Relaxed structures: CuZnCr4S8

One point defect at a time was put into CuZnCr4S8: Cu-on-S antisite (next to 3 Cr and 1 Cu); S interstitial; O interstitial. The perfect cell has 28 atoms. Its lattice was held, and the atoms relaxed.

CuZnCr4S8 (F222), spin-polarized, relaxed in PBEsol:
{"group": "F222", "cell": {"a": 9.777, "b": 9.777, "c": 9.778}, "sites": [["Cr", "16k", 0.1273, 0.1273, 0.3727], ["Cu", "4a", 0, 0, 0], ["S", "16k", 0.1147, 0.1147, 0.6147], ["S", "16k", 0.1325, 0.1325, 0.1325], ["Zn", "4d", 0.25, 0.25, 0.75]]}

CuZnCr4S8 (started in F222), spin-polarized, relaxed in r2SCAN:
{"group": "I-4m2", "cell": {"a": 7.017, "c": 9.923}, "sites": [["Cr", "8i", 0, 0.2529, 0.3735], ["Cu", "2a", 0, 0, 0], ["S", "8i", 0, 0.2311, 0.6155], ["S", "8i", 0, 0.265, 0.1326], ["Zn", "2d", 0, 0.5, 0.75]]}

A neutral Cu-on-S antisite (next to 3 Cr and 1 Cu) in CuZnCr4S8 (F222), 28-atom cell, spin-polarized, relaxed in PBEsol:
28
Lattice="0 -4.8891 -4.8885 0 -4.8891 4.8885 -9.777 0 0" pbc="T T T"
S -3.814 -3.754 -3.739
S -3.581 -6.198 -1.329
Cr -1.223 -6.123 -1.261
Cr -8.585 -3.595 -1.294
Cu -6.067 -3.721 -1.168
S -8.628 -5.963 -1.142
S -1.129 -3.753 -1.136
S -3.814 -1.15 -1.135
Cu -4.646 -5.131 0.242
S -1.139 -5.995 1.106
S -8.628 -3.747 1.074
S -6.028 -1.114 1.114
Cr -6.184 -8.516 1.2
Cr -8.576 -6.115 1.226
Cr -1.223 -3.628 1.234
Cr -3.649 -1.215 1.215
S -8.495 -8.468 1.281
S -6.227 -6.198 1.308
S -3.581 -3.56 1.308
S -1.306 -1.279 1.279
Zn -2.451 -7.319 2.43
Zn -7.351 -2.431 2.431
S -8.495 -6.171 3.579
Cr -6.184 -6.089 3.626
S -1.298 -3.585 3.584
Cr -3.652 -3.661 3.661
S -6.025 -3.759 3.759
Cu -0.011 -4.879 4.878

A neutral Cu-on-S antisite (next to 3 Cr and 1 Cu) in CuZnCr4S8 (F222), 28-atom cell, spin-polarized, relaxed in r2SCAN:
28
Lattice="0 -4.9615 -4.9615 0 -4.9615 4.9615 -9.9231 0 0" pbc="T T T"
S -3.86 -3.804 -3.791
S -3.637 -6.286 -1.343
Cr -1.243 -6.208 -1.274
Cr -8.723 -3.657 -1.305
S -8.754 -6.061 -1.169
Cu -6.148 -3.789 -1.173
S -1.156 -3.8 -1.162
S -3.86 -1.17 -1.157
Cu -4.703 -5.221 0.26
S -1.16 -6.093 1.131
S -8.754 -3.793 1.099
S -6.127 -1.137 1.137
Cr -6.27 -8.644 1.211
Cr -8.702 -6.195 1.234
Cr -1.243 -3.688 1.247
Cr -3.714 -1.235 1.235
S -8.621 -8.588 1.3
S -6.317 -6.286 1.325
S -3.637 -3.619 1.324
S -1.328 -1.297 1.297
Zn -2.492 -7.427 2.466
Zn -7.461 -2.463 2.463
S -8.621 -6.262 3.626
S -1.317 -3.638 3.638
Cr -6.27 -6.172 3.683
Cr -3.71 -3.714 3.714
S -6.124 -3.803 3.803
Cu -0.012 -4.949 4.949

A neutral S interstitial in CuZnCr4S8 (F222), 28-atom cell, spin-polarized, relaxed in PBEsol:
29
Lattice="0 -4.8891 -4.8885 0 -4.8891 4.8885 -9.777 0 0" pbc="T T T"
S -6.063 -5.991 -3.735
Cr -3.718 -6.141 -3.553
S -3.927 -3.754 -3.604
Cr -6.238 -3.621 -3.586
S -1.376 -6.233 -3.524
Zn -7.364 -7.312 -2.448
Zn -2.493 -2.405 -2.371
Cr -8.548 -3.65 -1.295
S -8.501 -1.337 -1.312
Cr -1.235 -6.284 -1.154
S -3.628 -6.183 -1.223
S -1.155 -3.865 -1.2
S -6.203 -3.593 -1.241
Cr -6.168 -1.254 -1.209
S -6.162 -8.664 -1.069
Cr -3.865 -8.53 -1.123
S -8.64 -5.948 -1.117
S -3.818 -1.118 -1.033
S -1.781 -8.404 -0.247
Cu -4.882 -4.849 0.079
Cu -9.722 -0.181 0.134
S -8.601 -3.745 1.017
Cr -1.229 -3.65 1.11
Cr -8.534 -6.115 1.23
S -1.129 -5.952 1.204
S -8.542 -8.46 1.294
S -6.208 -6.161 1.333
S -3.563 -3.608 1.434
S -0.33 -3.502 3.191

A neutral S interstitial in CuZnCr4S8 (F222), 28-atom cell, spin-polarized, relaxed in r2SCAN:
29
Lattice="0 -4.9615 -4.9615 0 -4.9615 4.9615 -9.9231 0 0" pbc="T T T"
S -6.158 -6.103 -3.78
S -3.973 -3.805 -3.66
S -1.39 -6.32 -3.587
Cr -3.776 -6.231 -3.614
Cr -6.315 -3.701 -3.65
Zn -7.478 -7.418 -2.474
Zn -2.537 -2.427 -2.419
Cr -8.681 -3.706 -1.298
S -6.297 -3.655 -1.265
S -8.625 -1.357 -1.326
S -3.693 -6.272 -1.244
Cr -1.259 -6.324 -1.184
S -1.191 -3.889 -1.22
Cr -6.26 -1.274 -1.217
S -6.254 -8.788 -1.101
Cr -3.923 -8.659 -1.134
S -8.765 -6.043 -1.135
S -3.873 -1.14 -1.059
S -1.796 -8.545 -0.284
Cu -4.967 -4.927 0.082
Cu -9.835 -0.196 0.158
S -8.725 -3.79 1.049
Cr -1.239 -3.698 1.129
S -1.154 -6.04 1.218
S -8.655 -8.585 1.325
Cr -8.667 -6.196 1.252
S -6.302 -6.266 1.356
S -3.618 -3.662 1.452
S -0.366 -3.577 3.255
